Relaxed structures: Pt2PdB

Films of Pt2PdB were cut with (100) or (110) faces. Each has the bulk's composition, and bare surfaces. Indices refer to the conventional cell of the ordered crystal (Cmcm). The in-plane lattice was held at the bulk's, and all atoms relaxed.

The (110) surface of Pt2PdB (Cmcm), 9.7 Å film, relaxed in r2SCAN:
24
Lattice="5.4783 0 0 0 6.0358 0 0 0 21.6915" pbc="T T F"
Pt 0.015 1.155 6.623
Pt 2.725 1.155 6.623
B 1.37 2.687 7.109
Pd 1.37 4.841 7.339
Pd 4.109 5.017 7.615
B 4.109 1.166 8.222
Pt 2.752 2.895 8.763
Pt 5.466 2.895 8.763
Pt 0 0.267 9.727
Pt 2.739 0.267 9.727
B 1.37 1.941 10.246
Pd 1.37 4.126 10.849
Pd 4.109 4.096 10.843
B 4.109 0.244 11.446
Pt 0 1.919 11.964
Pt 2.739 1.919 11.964
Pt 0.013 5.326 12.929
Pt 2.726 5.326 12.929
B 1.37 1.019 13.47
Pd 1.37 3.204 14.077
Pd 4.109 3.381 14.353
B 4.109 5.534 14.583
Pt 2.754 1.031 15.068
Pt 5.464 1.031 15.068

The (110) surface of Pt2PdB (Cmcm), 9.7 Å film, relaxed in PBEsol:
24
Lattice="5.4581 0 0 0 5.9599 0 0 0 21.6915" pbc="T T F"
Pt 0.015 1.163 6.631
Pt 2.714 1.163 6.631
B 1.365 2.694 7.119
Pd 1.365 4.835 7.385
Pd 4.094 4.968 7.61
B 4.094 1.165 8.231
Pt 2.743 2.882 8.771
Pt 5.444 2.882 8.771
Pt 0.004 0.261 9.722
Pt 2.725 0.261 9.722
B 1.365 1.92 10.25
Pd 4.094 4.043 10.842
Pd 1.365 4.075 10.85
B 4.094 0.238 11.441
Pt 2.733 1.897 11.97
Pt 5.454 1.897 11.97
Pt 0.014 5.236 12.92
Pt 2.715 5.236 12.92
B 1.365 0.993 13.461
Pd 1.365 3.15 14.081
Pd 4.094 3.284 14.307
B 4.094 5.424 14.573
Pt 2.744 0.996 15.06
Pt 5.443 0.996 15.06
